Relaxed structures: La2Ru3Ni

In La2Ru3Ni, a fraction x of the Ru atoms was replaced by Ir. Every composition used one cell of 6 atoms with 3 of these sites, and the atoms and the lattice relaxed.

La2Ru3Ni (R-3m), relaxed in PBEsol (VASP):
{"group": "R-3m", "cell": {"a": 5.258, "c": 13.26}, "sites": [["La", "6c", 0, 0, 0.3774], ["Ni", "3a", 0, 0, 0], ["Ru", "9d", 0, 0.5, 0.5]]}

La2Ru3Ni (R-3m), relaxed in N12 (VASP):
{"group": "R-3m", "cell": {"a": 5.278, "c": 13.361}, "sites": [["La", "6c", 0, 0, 0.3777], ["Ni", "3a", 0, 0, 0], ["Ru", "9d", 0, 0.5, 0.5]]}

La2IrRu2Ni (C2/m), relaxed in PBEsol (VASP):
{"group": "C2/m", "cell": {"a": 9.307, "b": 5.113, "c": 5.32, "beta": 122.88}, "sites": [["Ir", "2c", 0, 0, 0.5], ["La", "4i", 0.1231, 0.5, 0.3721], ["Ni", "2a", 0, 0, 0], ["Ru", "4e", 0.25, 0.25, 0]]}

La2IrRu2Ni (C2/m), relaxed in N12 (VASP):
{"group": "C2/m", "cell": {"a": 9.367, "b": 5.12, "c": 5.348, "beta": 122.93}, "sites": [["Ir", "2c", 0, 0, 0.5], ["La", "4i", 0.1228, 0.5, 0.3719], ["Ni", "2a", 0, 0, 0], ["Ru", "4e", 0.25, 0.25, 0]]}

La2Ir2RuNi (C2/m), relaxed in PBEsol (VASP):
{"group": "C2/m", "cell": {"a": 8.99, "b": 5.423, "c": 5.28, "beta": 124.11}, "sites": [["Ir", "4e", 0.25, 0.25, 0], ["La", "4i", 0.126, 0.5, 0.3782], ["Ni", "2a", 0, 0, 0], ["Ru", "2c", 0, 0, 0.5]]}

La2Ir2RuNi (C2/m), relaxed in N12 (VASP):
{"group": "C2/m", "cell": {"a": 9.065, "b": 5.437, "c": 5.303, "beta": 124.46}, "sites": [["Ir", "4e", 0.25, 0.25, 0], ["La", "4i", 0.1254, 0.5, 0.3771], ["Ni", "2a", 0, 0, 0], ["Ru", "2c", 0, 0, 0.5]]}

La2Ir3Ni (R-3m), relaxed in PBEsol (VASP):
{"group": "R-3m", "cell": {"a": 5.424, "c": 12.601}, "sites": [["Ir", "9d", 0, 0.5, 0.5], ["La", "6c", 0, 0, 0.3744], ["Ni", "3a", 0, 0, 0]]}

La2Ir3Ni (R-3m), relaxed in N12 (VASP):
{"group": "R-3m", "cell": {"a": 5.428, "c": 12.695}, "sites": [["Ir", "9d", 0, 0.5, 0.5], ["La", "6c", 0, 0, 0.3743], ["Ni", "3a", 0, 0, 0]]}
